Relaxed structures from a DFT study of the reaction P-O + H2 → P-H + H-O of one molecule with one P-O bond in phosphosilicate glass with one P to eight Si (modelled as Si32P4O74)

They can include metastable forms, forms that only their symmetry keeps from distorting, and reference structures, such as a clean host or a free molecule. Many lattices were held, and may come from another functional. Learned potentials proposed many of the starting structures, and made any amorphous part.

A cell of the film with the gas or its products, at a minimum along the reaction's path (2 H, 74 O, 4 P and 32 Si atoms), relaxed in r2SCAN+rVV10:
112
Lattice="12.1253 0.0608 -0.2685 0.059 11.2453 0.1404 -0.2671 0.1407 11.6367" pbc="T T T"
O 4.584 2.276 -0.066
O 10.085 8.395 -0.112
Si 11.186 7.247 0.028
Si 8.996 9.513 0.347
Si 6.281 7.833 0.382
O 4.954 8.736 0.53
O 3.182 10.625 0.49
O 7.176 2.061 0.612
O 7.602 8.74 0.607
Si 3.535 3.106 0.858
O 5.706 11.241 0.867
Si 4.556 10.152 1.168
O 0.842 0.211 1.265
O 6.171 6.643 1.456
O 11.076 6.594 1.523
O 2.554 2.149 1.697
O 9.441 10.303 1.666
O 4.356 3.995 1.914
Si 7.599 2.277 2.171
O 8.52 3.616 2.31
Si 1.476 1.184 2.405
O 1.719 6.319 2.549
O 8.452 1.08 2.811
O 4.484 9.989 2.765
Si 5.916 6.681 3.049
P 10.583 6.888 2.975
O 0.291 2.014 3.121
O 6.249 2.545 3.05
Si 5.206 3.768 3.247
Si 9.115 10.828 3.157
O 9.479 5.843 3.252
O 10.186 8.247 3.274
O 2.264 0.346 3.527
O 4.543 7.447 3.499
Si 9.195 4.273 3.618
O 5.953 5.163 3.563
O 7.15 7.484 3.705
P 1.161 5.852 3.797
O 10.631 3.634 3.934
O 11.807 6.403 3.867
O 7.949 10.007 3.898
O 1.073 4.316 3.998
Si 4.417 8.988 4.034
O 10.431 10.884 4.094
Si 0.023 3.082 4.29
O 4.224 3.462 4.5
Si 7.245 8.792 4.654
O 3.045 9.328 4.82
O 8.231 4.145 4.89
O 5.709 9.239 4.999
Si 2.257 10.739 5.033
O 1.945 6.384 5.064
O 0.718 10.5 5.413
Si 11.262 10.664 5.458
O 0.317 2.498 5.754
O 8.061 8.349 5.96
O 2.945 0.326 6.051
Si 4.432 3.834 6.059
O 10.853 0.689 6.27
O 5.928 4.367 6.29
Si 7.543 4.364 6.342
O 10.924 9.335 6.32
O 3.437 5.061 6.496
P 2.048 5.763 6.529
Si 11.594 2.036 6.774
O 4.072 2.556 6.933
O 0.894 4.967 6.916
O 8.043 5.803 6.883
Si 3.761 1.007 7.247
Si 8.22 7.367 7.226
O 7.946 3.114 7.285
O 10.509 3.101 7.329
O 2.28 7.037 7.389
O 5.138 0.234 7.529
O 9.693 7.615 7.846
Si 10.664 8.911 7.856
O 0.46 1.582 8.238
Si 9.201 2.893 8.296
O 7.132 7.852 8.294
O 4.513 7.782 8.403
O 7.612 11.084 8.382
H 10.966 5.333 8.506
O 2.93 0.956 8.627
O 10.048 10.152 8.671
Si 3.08 7.214 8.821
O -0.13 8.426 8.938
O 9.385 1.451 9.008
Si 6.114 11.192 8.958
O 2.124 3.426 9.137
Si 1.716 1.866 9.187
Si 5.862 8.183 9.188
Si 8.965 11.167 9.259
O 8.896 3.991 9.449
O 3.261 5.763 9.509
O 5.751 9.747 9.593
P 11.431 5.109 9.79
O 2.286 8.219 9.796
O 5.94 1.1 9.963
O 0.779 5.602 10.012
Si 2.169 4.719 10.082
Si 0.797 8.677 10.237
O 11.4 3.734 10.311
H 9.348 3.801 10.286
O 6.002 7.323 10.547
O 10.616 6.147 10.649
O 1.485 1.433 10.716
O 0.78 10.226 10.681
O 8.621 10.737 10.785
Si 5.643 1.481 11.512
O 2.45 4.29 11.591
O 0.252 7.88 11.55
Si 1.461 11.293 11.676

A cell of the film after the reaction (2 H, 74 O, 4 P and 32 Si atoms), relaxed in r2SCAN+rVV10:
112
Lattice="12.1253 0.0608 -0.2685 0.059 11.2453 0.1404 -0.2671 0.1407 11.6367" pbc="T T T"
O 4.59 2.286 -0.068
O 10.089 8.406 -0.097
Si 11.188 7.254 0.027
Si 6.287 7.837 0.385
Si 8.997 9.522 0.353
O 4.956 8.735 0.527
O 3.173 10.615 0.492
O 7.179 2.051 0.617
O 7.603 8.75 0.615
Si 3.535 3.106 0.857
O 5.695 11.243 0.866
Si 4.551 10.148 1.167
O 0.837 0.214 1.262
O 6.178 6.646 1.458
O 11.082 6.581 1.514
O 2.567 2.136 1.696
O 9.437 10.324 1.666
O 4.347 4.003 1.914
Si 7.596 2.277 2.176
O 8.512 3.618 2.313
Si 1.48 1.18 2.405
O 1.723 6.328 2.555
O 8.448 1.087 2.83
O 4.482 9.982 2.764
O 6.239 2.543 3.047
P 10.585 6.886 2.962
O 0.301 2.019 3.119
Si 5.919 6.679 3.05
Si 5.2 3.77 3.244
O 9.479 5.845 3.247
O 10.189 8.25 3.243
Si 9.113 10.834 3.162
O 2.261 0.335 3.524
O 4.546 7.443 3.501
Si 9.194 4.276 3.617
O 5.956 5.159 3.56
O 7.152 7.48 3.71
P 1.161 5.858 3.8
O 10.632 3.634 3.925
O 11.805 6.409 3.864
O 7.951 10.003 3.898
O 1.073 4.321 4
Si 4.419 8.983 4.034
O 10.432 10.883 4.096
Si 0.024 3.085 4.287
O 4.216 3.467 4.497
Si 7.246 8.789 4.656
O 3.045 9.321 4.82
O 8.236 4.152 4.894
O 5.71 9.236 5
Si 2.258 10.732 5.032
O 1.941 6.389 5.07
O 0.72 10.496 5.414
Si 11.264 10.661 5.459
O 0.315 2.499 5.752
O 2.948 0.321 6.048
O 8.065 8.347 5.96
Si 4.428 3.836 6.056
O 10.856 0.685 6.272
O 5.925 4.366 6.284
Si 7.539 4.364 6.342
O 10.924 9.331 6.318
O 3.433 5.06 6.498
P 2.046 5.765 6.534
Si 11.592 2.036 6.772
O 4.07 2.555 6.928
O 0.891 4.969 6.92
O 8.031 5.802 6.893
Si 3.76 1.006 7.243
Si 8.221 7.366 7.228
O 7.938 3.113 7.286
O 10.503 3.101 7.322
O 2.281 7.037 7.396
O 5.137 0.234 7.529
O 9.699 7.603 7.84
Si 10.665 8.903 7.852
O 0.456 1.589 8.241
Si 9.197 2.886 8.29
O 7.138 7.863 8.296
O 4.517 7.778 8.409
O 7.609 11.082 8.381
H 10.967 5.31 8.506
O 2.926 0.958 8.622
O 10.041 10.138 8.669
Si 3.082 7.215 8.827
O -0.128 8.424 8.936
O 9.391 1.441 8.992
Si 6.112 11.193 8.959
O 2.122 3.429 9.138
Si 1.716 1.868 9.186
Si 5.867 8.185 9.191
Si 8.964 11.16 9.255
O 8.903 3.974 9.454
O 3.259 5.764 9.519
O 5.746 9.749 9.595
P 11.427 5.116 9.796
O 2.288 8.225 9.798
O 5.94 1.101 9.964
O 0.776 5.604 10.013
Si 2.165 4.72 10.085
Si 0.797 8.68 10.235
H 9.403 3.787 10.267
O 11.389 3.752 10.346
O 10.611 6.172 10.629
O 6.017 7.327 10.55
O 1.489 1.434 10.715
O 0.774 10.231 10.675
O 8.621 10.739 10.783
Si 5.643 1.482 11.513
O 2.437 4.283 11.594
O 0.255 7.884 11.55
Si 1.457 11.293 11.675

A cell of the film with the gas or its products, at a minimum along the reaction's path (2 H, 74 O, 4 P and 32 Si atoms), relaxed in r2SCAN+rVV10:
112
Lattice="12.1253 0.0608 -0.2685 0.059 11.2453 0.1404 -0.2671 0.1407 11.6367" pbc="T T T"
Si 11.063 7.254 0.047
O 11.451 3.805 0.083
O 3.113 10.498 0.156
Si 6.433 7.974 0.282
O 5.041 8.788 0.302
Si 9.073 9.671 0.272
H 10.155 1.266 0.382
H 10.475 1.94 0.375
O 7.173 2.092 0.538
O 5.491 0.103 0.608
O 7.647 8.989 0.609
Si 3.533 3.147 0.796
Si 4.477 10.158 0.931
O 0.932 0.154 1.261
O 6.309 6.773 1.346
O 2.74 2.011 1.614
O 10.996 6.737 1.589
O 9.618 10.399 1.585
O 4.319 4.073 1.857
Si 7.625 2.355 2.083
Si 1.571 1.176 2.344
O 8.51 3.712 2.284
O 1.697 6.498 2.518
O 4.27 9.954 2.509
O 8.525 1.186 2.71
O 0.389 2.103 2.916
O 6.252 2.599 2.94
Si 5.997 6.751 2.934
Si 9.178 10.932 3.042
P 10.566 6.953 3.069
Si 5.242 3.847 3.151
O 4.589 7.471 3.348
O 6.051 5.222 3.423
O 9.504 5.867 3.362
O 10.141 8.29 3.425
O 2.269 0.411 3.568
Si 9.245 4.268 3.609
O 7.933 10.123 3.645
O 7.186 7.564 3.652
O 10.694 3.619 3.83
P 1.187 5.945 3.752
Si 4.369 9.021 3.823
O 1.105 4.402 3.861
O 11.843 6.478 3.896
O 10.451 10.925 4.026
Si 0.105 3.122 4.113
O 4.313 3.589 4.449
Si 7.226 8.96 4.466
O 3.043 9.315 4.7
O 5.676 9.411 4.713
O 8.349 4.03 4.932
O 2.035 6.393 5.012
Si 2.264 10.711 5.006
O 0.728 10.407 5.359
Si 11.273 10.643 5.38
O 0.471 2.457 5.534
O 8.005 8.678 5.837
Si 4.528 3.882 6.021
O 2.951 0.237 6.072
O 10.931 0.712 6.145
O 6.069 4.241 6.329
Si 7.671 4.499 6.333
O 10.856 9.359 6.274
O 3.637 5.195 6.469
P 2.182 5.778 6.477
O 8.028 6.061 6.507
Si 11.773 2.015 6.566
O 3.982 2.603 6.806
O 1.108 4.871 6.846
Si 8.053 7.588 7.018
O 10.74 3.125 7.114
Si 3.8 1.039 7.168
O 2.295 7.076 7.333
O 5.252 0.389 7.386
O 8.248 3.64 7.587
Si 10.521 9.04 7.821
O 6.745 7.828 7.898
O 9.38 7.896 7.879
O 0.623 1.512 8.026
Si 9.618 3.126 8.271
O 7.7 11.305 8.341
O 3.067 0.964 8.613
O 10.125 10.405 8.578
O 4.358 7.706 8.736
O 11.767 8.452 8.659
Si 6.173 11.309 8.848
Si 2.85 7.254 8.88
O 9.497 1.693 9.004
Si 8.994 0.158 9.075
Si 1.777 1.8 9.099
Si 5.814 8.239 9.113
O 2.095 3.372 9.151
O 10.06 4.195 9.414
O 5.784 9.835 9.389
O 2.697 5.84 9.614
O 2.066 8.381 9.703
O 5.942 1.173 9.885
Si 1.806 4.609 10.127
O 0.222 5.033 10.051
Si 0.568 8.672 10.213
O 6.358 7.495 10.444
P 10.997 4.748 10.519
O 1.355 1.342 10.581
O 0.46 10.186 10.749
O 8.707 10.907 10.722
O 10.313 6.14 10.765
Si 5.614 1.574 11.421
O 4.35 2.596 11.434
O 9.811 8.629 11.435
O 0.158 7.714 11.464
O 2.248 4.227 11.621
Si 1.36 11.226 11.588

A cell of the film with the gas or its products, at a minimum along the reaction's path (2 H, 74 O, 4 P and 32 Si atoms), relaxed in r2SCAN+rVV10:
112
Lattice="12.1253 0.0608 -0.2685 0.059 11.2453 0.1404 -0.2671 0.1407 11.6367" pbc="T T T"
O 11.311 4.014 -0.13
O 10.049 8.541 -0.094
Si 10.772 7.132 0.072
O 3.135 10.491 0.227
Si 6.403 7.931 0.297
O 5.005 8.732 0.332
Si 9.016 9.706 0.337
O 7.269 1.982 0.583
O 7.599 8.976 0.612
Si 3.609 3.085 0.829
O 5.613 11.263 0.758
Si 4.499 10.117 0.974
O 0.873 0.136 1.2
O 6.304 6.727 1.365
O 2.755 1.934 1.564
O 10.89 6.652 1.628
O 9.516 10.451 1.655
O 4.318 4.015 1.936
Si 7.646 2.319 2.135
Si 1.54 1.145 2.278
O 8.492 3.717 2.254
O 1.634 6.64 2.605
O 4.332 9.938 2.561
O 8.566 1.218 2.847
O 0.398 2.146 2.819
O 6.268 2.565 2.962
Si 5.989 6.726 2.953
P 10.494 6.945 3.103
Si 5.259 3.808 3.21
Si 9.177 10.938 3.15
O 9.413 5.887 3.442
O 4.579 7.438 3.374
O 10.093 8.302 3.408
O 2.166 0.346 3.515
O 6.049 5.2 3.466
Si 9.212 4.272 3.596
O 7.174 7.58 3.631
O 10.679 3.653 3.733
O 1.076 4.443 3.804
P 1.13 5.994 3.795
O 7.944 10.143 3.805
O 11.764 6.469 3.94
Si 4.367 8.985 3.865
Si 0.087 3.146 4.028
O 10.501 10.925 4.067
O 4.351 3.492 4.504
Si 7.216 8.924 4.532
O 3.011 9.286 4.692
O 5.661 9.352 4.789
O 8.319 3.978 4.902
Si 2.266 10.704 4.993
O 1.947 6.377 5.092
O 0.4 2.468 5.446
O 0.757 10.448 5.491
Si 11.289 10.685 5.454
O 3.09 0.261 5.941
O 7.988 8.546 5.882
Si 4.545 3.835 6.068
O 10.918 0.763 6.201
O 6.071 4.274 6.345
Si 7.679 4.42 6.329
O 10.812 9.406 6.322
O 3.641 5.156 6.434
Si 11.795 2.077 6.55
P 2.169 5.683 6.513
O 8.161 5.939 6.613
O 4.052 2.559 6.895
O 1.157 4.7 6.857
Si 3.882 0.965 7.143
Si 8.084 7.486 7.086
O 10.783 3.165 7.192
O 5.348 0.343 7.376
O 2.268 6.939 7.426
O 8.201 3.396 7.473
O 0.756 1.581 7.896
O 6.738 7.644 7.935
Si 10.548 9.04 7.872
O 9.379 7.917 7.954
Si 9.578 3.094 8.257
O 7.803 11.337 8.353
O 3.093 0.719 8.539
O 11.849 8.427 8.594
O 4.308 7.862 8.725
O 10.204 10.385 8.704
Si 6.269 11.283 8.843
Si 2.945 7.067 8.93
Si 9.061 0.164 9.142
Si 1.855 1.626 9.054
O 9.576 1.706 9.095
Si 5.824 8.199 9.112
O 2.404 3.11 9.262
O 9.717 4.324 9.332
O 5.949 9.791 9.375
O 3.18 5.572 9.473
O 6.001 1.125 9.902
O 0.621 5.027 9.884
O 2.018 7.904 9.929
Si 2.119 4.48 10.053
Si 0.513 8.343 10.268
O 1.244 1.029 10.414
O 6.298 7.436 10.462
H 0.05 4.758 10.641
O 8.707 10.948 10.784
P 9.791 4.588 10.866
O 9.562 6.141 10.974
O 0.521 9.797 10.969
O -0.174 7.309 11.313
H 8.628 4.035 11.385
Si 5.694 1.491 11.451
O 4.471 2.545 11.516
O 2.409 4.2 11.615
Si 1.335 11.035 11.586

A cell of the film after the reaction (2 H, 74 O, 4 P and 32 Si atoms), relaxed in r2SCAN+rVV10:
112
Lattice="12.1253 0.0608 -0.2685 0.059 11.2453 0.1404 -0.2671 0.1407 11.6367" pbc="T T T"
O 10.099 8.508 -0.091
Si 10.878 7.121 0.079
O 10.933 3.728 0.174
O 3.131 10.454 0.239
Si 6.441 7.931 0.309
O 5.047 8.741 0.335
Si 9.066 9.676 0.332
O 7.214 2.034 0.549
O 5.526 0.054 0.597
O 7.645 8.96 0.63
Si 3.534 3.121 0.8
Si 4.513 10.119 0.971
O 0.881 0.117 1.216
O 6.328 6.724 1.371
O 2.703 1.973 1.561
O 10.948 6.64 1.64
O 9.56 10.439 1.644
O 4.267 4.043 1.903
Si 7.606 2.326 2.107
Si 1.534 1.139 2.292
O 8.458 3.709 2.277
O 1.663 6.596 2.631
O 4.367 9.939 2.559
O 8.505 1.192 2.797
O 0.376 2.092 2.877
O 6.213 2.559 2.925
Si 5.993 6.709 2.953
P 10.515 6.921 3.103
Si 9.152 10.93 3.12
Si 5.214 3.807 3.175
O 6.026 5.18 3.449
O 9.437 5.856 3.429
O 4.584 7.431 3.356
O 10.104 8.276 3.412
O 2.222 0.352 3.509
Si 9.204 4.246 3.606
O 7.177 7.535 3.666
O 7.924 10.107 3.749
O 10.662 3.607 3.778
O 1.067 4.41 3.832
P 1.134 5.96 3.814
Si 4.379 8.974 3.854
O 11.778 6.453 3.962
Si 0.073 3.116 4.063
O 10.447 10.929 4.079
O 4.313 3.507 4.481
Si 7.221 8.906 4.526
O 3.011 9.264 4.664
O 5.665 9.329 4.795
O 8.313 3.965 4.92
Si 2.266 10.681 4.969
O 1.954 6.341 5.118
O 0.74 10.431 5.407
Si 11.282 10.664 5.429
O 0.427 2.48 5.496
O 8.013 8.567 5.877
O 3.053 0.201 5.971
Si 4.532 3.796 6.052
O 10.942 0.732 6.2
O 6.054 4.237 6.343
Si 7.666 4.411 6.341
O 10.853 9.374 6.305
O 3.587 5.074 6.479
Si 11.793 2.051 6.571
P 2.163 5.699 6.553
O 8.111 5.946 6.588
O 4.056 2.501 6.853
O 1.079 4.808 6.964
Si 3.868 0.92 7.145
Si 8.102 7.49 7.067
O 10.774 3.149 7.182
O 5.324 0.281 7.385
O 2.335 6.962 7.438
O 8.21 3.438 7.522
O 9.431 7.855 7.908
Si 10.573 9.003 7.852
O 0.727 1.577 7.956
O 6.791 7.698 7.954
Si 9.594 3.08 8.283
O 7.787 11.337 8.358
O 3.087 0.736 8.554
O 11.865 8.4 8.603
O 4.366 7.867 8.732
O 10.184 10.343 8.666
H 0.365 5.004 8.766
Si 6.257 11.284 8.858
Si 2.994 7.103 8.955
Si 1.867 1.66 9.075
O 9.589 1.664 9.065
Si 5.872 8.216 9.139
O 2.4 3.164 9.213
Si 9.121 11.377 9.266
O 9.859 4.25 9.382
O 5.968 9.803 9.435
O 3.2 5.618 9.543
O 0.596 5.073 9.713
O 5.963 1.158 9.881
O 2.067 7.989 9.907
Si 2.086 4.521 10.022
Si 0.555 8.398 10.263
O 1.317 1.111 10.479
O 6.342 7.432 10.476
O 8.732 10.907 10.77
P 9.723 4.537 10.921
O 9.761 6.114 10.935
O 0.525 9.886 10.886
H 8.377 4.281 11.177
Si 5.642 1.534 11.428
O -0.05 7.384 11.372
O 4.396 2.572 11.484
O 2.292 4.216 11.59
Si 1.353 11.068 11.591

A cell of the film with the gas or its products, at a minimum along the reaction's path (2 H, 74 O, 4 P and 32 Si atoms), relaxed in r2SCAN+rVV10:
112
Lattice="11.4814 -0.0971 -0.2241 -0.0976 11.6864 0.1578 -0.2229 0.1594 11.5289" pbc="T T T"
Si 5.228 1.011 -0.076
O 10.413 3.442 -0.114
O 9.114 8.331 -0.016
Si 3.572 8.183 0.18
O 7.816 3.553 0.283
Si 11.284 2.21 0.419
Si 9.21 4.362 0.458
O 10.271 0.942 0.621
O 8.416 10.816 0.908
O 3.128 9.447 1.045
O 2.228 0.166 1.074
P 5.937 7.091 1.092
O 1.542 4.899 1.21
O 4.367 7.138 1.174
O 6.566 8.406 1.157
O 0.458 8.191 1.35
O 5.502 1.024 1.52
O 10.744 10.371 1.472
P 9.635 11.447 1.682
O 9.483 4.767 1.98
O 0.463 2.733 2.086
Si 2.663 10.582 2.08
O 6.408 6.173 2.246
P 1.5 3.915 2.277
O 2.838 3.126 2.51
Si 0.113 9.305 2.454
H 7.575 2.383 2.578
O 9.443 0.136 2.898
H 8.056 1.923 2.917
O 5.338 3.931 2.897
Si 5.126 0.428 2.98
O 1.468 10 2.991
O 3.875 10.995 3.033
O 10.772 8.574 3.425
Si 6.248 5.128 3.491
Si 4.085 3.153 3.564
Si 9.267 4.857 3.573
O 1.101 4.497 3.678
O 4.54 1.647 3.887
O 7.71 4.641 3.917
O 6.268 11.396 3.857
O 9.696 6.308 4.109
O 10.18 3.72 4.268
Si 10.652 7.495 4.612
O 5.524 5.739 4.806
Si 0.268 3.742 4.87
O 3.614 3.983 4.864
O 0.821 2.225 4.968
O 3.11 6.66 5.132
O 8.027 9.85 5.153
Si 7.052 11.135 5.223
O 0.58 6.985 5.295
O 7.839 0.825 5.524
Si 4.082 5.42 5.492
O 10.038 8.271 5.873
O 1.972 9.033 5.889
O 10.388 0.915 5.972
Si 1.967 7.418 6.002
Si 0.489 1.29 6.263
O 0.502 4.445 6.308
Si 8.662 8.949 6.343
O 1.201 11.598 6.29
Si 8.95 1.362 6.543
O 6.041 10.792 6.469
O 8.785 2.95 6.749
O 3.644 10.917 6.678
O 7.655 7.752 6.768
Si 2.107 10.363 6.774
O 4.026 5.181 7.092
O 4.739 8.648 7.05
P 4.876 10.094 7.196
O 0.838 2.199 7.589
O 2.111 6.914 7.551
O 9.006 9.884 7.602
O 8.434 5.347 7.666
Si 0.576 3.804 7.816
O 8.832 0.696 8.026
Si 7.749 6.766 8.039
Si 9.01 3.889 8.05
Si 2.935 5.67 8.215
O 10.623 3.941 8.341
O 1.787 9.974 8.31
O 11.107 11.242 8.544
O 1.828 4.515 8.565
Si 9.502 11.026 8.613
O 6.294 6.555 8.692
O 5.042 10.594 8.668
O 8.705 7.514 9.105
O 8.155 3.275 9.294
O 3.844 6.007 9.527
Si 0.936 10.706 9.469
Si 5.428 5.844 9.839
O 1.973 0.166 9.938
O 5.789 4.278 9.911
O 9.21 10.663 10.135
Si 5.261 10.111 10.206
Si 6.953 3.267 10.385
O 10.948 7.17 10.399
O 6.822 9.809 10.374
O 4.331 8.823 10.513
O 6.217 1.848 10.627
Si 9.344 7.261 10.552
O 0.512 9.675 10.622
O 3.557 1.868 11.143
O 8.825 5.848 11.098
O 2.054 7.614 11.104
Si 2.099 1.148 11.207
O 0.809 2.138 11.177
Si 8.214 9.924 11.163
O 4.798 11.314 11.157
O 5.926 6.451 11.291
Si 0.569 8.207 11.305

A cell of the film with the gas or its products, at a minimum along the reaction's path (2 H, 74 O, 4 P and 32 Si atoms), relaxed in r2SCAN+rVV10:
112
Lattice="11.4814 -0.0971 -0.2241 -0.0976 11.6864 0.1578 -0.2229 0.1594 11.5289" pbc="T T T"
O 10.375 3.381 -0.099
H 9.705 0.451 0.112
O 7.765 3.442 0.304
Si 3.487 8.287 0.273
Si 9.14 4.283 0.427
Si 0.259 2.988 0.822
O 6.908 8.291 0.945
O 2.939 9.592 1.007
O 8.11 10.456 1.008
P 5.992 7.139 1.083
O 2.235 0.341 1.189
O 1.064 4.366 1.252
O 4.532 7.583 1.319
P 9.314 11.379 1.401
O 5.473 0.948 1.495
O 0.302 8.208 1.453
O 10.543 10.411 1.477
O 9.405 4.808 1.916
Si 2.551 10.682 2.124
H 10.631 1.612 2.213
O -0.012 2.145 2.156
O 6.389 6.296 2.306
O 9.214 0.53 2.436
O 2.839 5.775 2.404
O 2.83 3.232 2.536
P 2.003 4.588 2.466
Si -0.041 9.394 2.486
O 5.371 3.949 2.907
Si 5.08 0.391 2.965
O 1.31 10.129 2.983
O 3.813 10.964 3.073
Si 9.227 4.913 3.517
Si 6.215 5.186 3.507
O 10.675 8.713 3.526
Si 4.114 3.169 3.564
O 1.07 4.562 3.717
O 4.52 1.644 3.841
O 6.228 11.361 3.84
O 7.682 4.686 3.903
O 9.649 6.38 4.007
O 10.139 3.781 4.213
Si 10.575 7.539 4.626
Si 0.218 3.753 4.831
O 5.479 5.787 4.818
O 3.64 3.972 4.886
O 0.68 2.21 4.969
O 3.038 6.672 5.191
O 7.951 9.799 5.168
Si 6.953 11.069 5.234
O 0.494 6.994 5.291
Si 4.036 5.442 5.496
O 7.724 0.743 5.591
O 9.923 8.207 5.933
O 10.27 0.803 6.011
Si 1.869 7.405 6.041
O 1.82 9.022 5.976
Si 0.351 1.28 6.264
O 0.443 4.432 6.29
O 1.081 11.601 6.299
Si 8.546 8.897 6.387
O 5.893 10.676 6.409
Si 8.845 1.251 6.62
O 3.509 10.889 6.658
O 8.741 2.848 6.772
O 7.521 7.704 6.794
Si 1.964 10.373 6.824
O 3.976 5.182 7.098
O 4.556 8.601 7.11
P 4.722 10.05 7.179
O 0.68 2.186 7.596
O 8.243 5.238 7.573
O 2.005 6.874 7.584
O 8.836 9.824 7.657
Si 0.48 3.803 7.798
Si 8.923 3.846 8.029
Si 7.7 6.689 8.035
O 8.679 0.611 8.106
Si 2.863 5.633 8.211
O 10.531 4 8.316
O 1.657 10.066 8.376
O 1.758 4.469 8.554
O 4.91 10.611 8.629
O 6.302 6.552 8.833
Si 9.258 10.909 8.771
O 10.868 11.133 8.754
O 8.858 7.328 8.977
O 8.106 3.241 9.3
O 3.777 5.951 9.527
Si 0.765 10.665 9.583
O 5.735 4.225 9.946
Si 5.351 5.785 9.873
O 1.713 0.161 10.109
Si 5.141 10.006 10.115
O 6.632 9.44 10.202
O 8.83 10.509 10.248
Si 6.907 3.203 10.387
O 10.993 6.943 10.54
Si 9.383 7.074 10.473
O 4.081 8.835 10.463
O 6.218 1.76 10.594
O 0.447 9.505 10.647
O 3.592 1.749 11.045
O 8.718 5.694 10.961
O 4.897 11.194 11.163
Si 2.073 1.214 11.269
O 0.976 2.399 11.27
Si 7.883 9.538 11.251
Si 5.02 1.063 11.42
O 5.704 6.361 11.383
O 2.018 7.516 11.401
Si 0.51 8.104 11.446
O 8.918 8.292 11.411

A cell of the film after the reaction (2 H, 74 O, 4 P and 32 Si atoms), relaxed in r2SCAN+rVV10:
112
Lattice="11.4814 -0.0971 -0.2241 -0.0976 11.6864 0.1578 -0.2229 0.1594 11.5289" pbc="T T T"
O 10.465 3.548 -0.15
Si 5.286 0.886 -0.049
O 7.856 3.445 0.273
Si 3.497 8.306 0.259
Si 9.183 4.351 0.44
Si 0.358 3.097 0.689
H 9.435 0.698 0.798
O 6.937 8.067 0.935
O 2.885 9.635 0.918
O 8.022 10.445 0.966
O 2.138 0.383 1.149
P 5.925 7.039 1.136
O 1.197 4.436 1.173
O 4.492 7.616 1.347
O 0.269 8.277 1.403
O 5.475 0.943 1.562
O 10.421 10.438 1.568
P 9.097 11.277 1.762
O -0.026 2.186 1.972
O 9.443 4.787 1.954
Si 2.482 10.695 2.053
H 0.622 1.561 2.326
P 2.065 4.592 2.45
O 6.227 6.2 2.391
O 2.965 5.732 2.461
Si -0.105 9.406 2.487
O 2.816 3.191 2.552
O 1.247 10.174 2.936
Si 5.015 0.34 2.999
O 5.384 3.811 3.018
O 3.732 10.948 3.007
O 8.743 11.585 3.141
O 10.689 8.661 3.539
Si 4.073 3.095 3.624
O 1.043 4.587 3.633
Si 9.239 4.881 3.55
Si 6.196 5.091 3.576
O 4.417 1.557 3.9
O 7.694 4.646 3.919
O 6.084 11.238 3.907
O 9.667 6.337 4.069
O 10.162 3.745 4.228
Si 10.573 7.52 4.671
Si 0.255 3.759 4.785
O 0.77 2.221 4.878
O 3.564 3.92 4.92
O 5.483 5.662 4.913
O 3.047 6.629 5.222
O 7.922 9.774 5.243
Si 6.971 11.076 5.223
O 7.747 0.794 5.441
O 0.504 7.014 5.353
Si 4.012 5.374 5.538
O 10.31 0.873 5.864
O 9.898 8.191 5.963
O 1.913 9.021 5.958
Si 1.903 7.404 6.066
Si 0.402 1.286 6.173
O 0.501 4.429 6.242
O 1.121 11.596 6.228
Si 8.525 8.874 6.448
Si 8.873 1.307 6.453
O 5.984 10.82 6.523
O 3.569 10.941 6.645
O 8.715 2.892 6.671
Si 2.033 10.392 6.78
O 7.487 7.692 6.853
O 3.948 5.119 7.136
O 4.662 8.682 7.106
P 4.793 10.133 7.208
O 0.705 2.181 7.518
O 8.161 5.209 7.604
O 2.039 6.885 7.615
Si 0.477 3.792 7.747
O 8.858 9.789 7.73
O 8.728 0.651 7.93
Si 8.896 3.822 7.979
Si 7.651 6.665 8.086
O 10.511 3.977 8.233
Si 2.844 5.605 8.239
O 1.71 10.09 8.332
O 1.712 4.464 8.56
O 10.93 11.183 8.64
O 4.893 10.664 8.682
Si 9.319 11.005 8.678
O 6.285 6.558 8.947
O 8.861 7.279 8.972
O 8.138 3.173 9.268
Si 0.799 10.692 9.517
O 3.755 5.878 9.558
O 5.775 4.17 9.925
Si 5.324 5.719 9.934
O 1.744 0.182 10.062
Si 5.183 10.023 10.145
O 6.704 9.522 10.19
O 8.892 10.805 10.208
Si 6.96 3.17 10.383
O 10.989 6.969 10.533
Si 9.38 7.14 10.478
O 4.149 8.823 10.474
O 0.432 9.538 10.572
O 6.273 1.735 10.664
O 3.638 1.728 11.075
O 1.055 2.476 11.145
O 8.681 5.826 11.084
Si 8.018 9.749 11.106
Si 2.098 1.24 11.214
O 4.926 11.176 11.23
O 8.996 8.478 11.282
O 2.012 7.555 11.373
Si 0.506 8.153 11.406
O 5.533 6.187 11.492
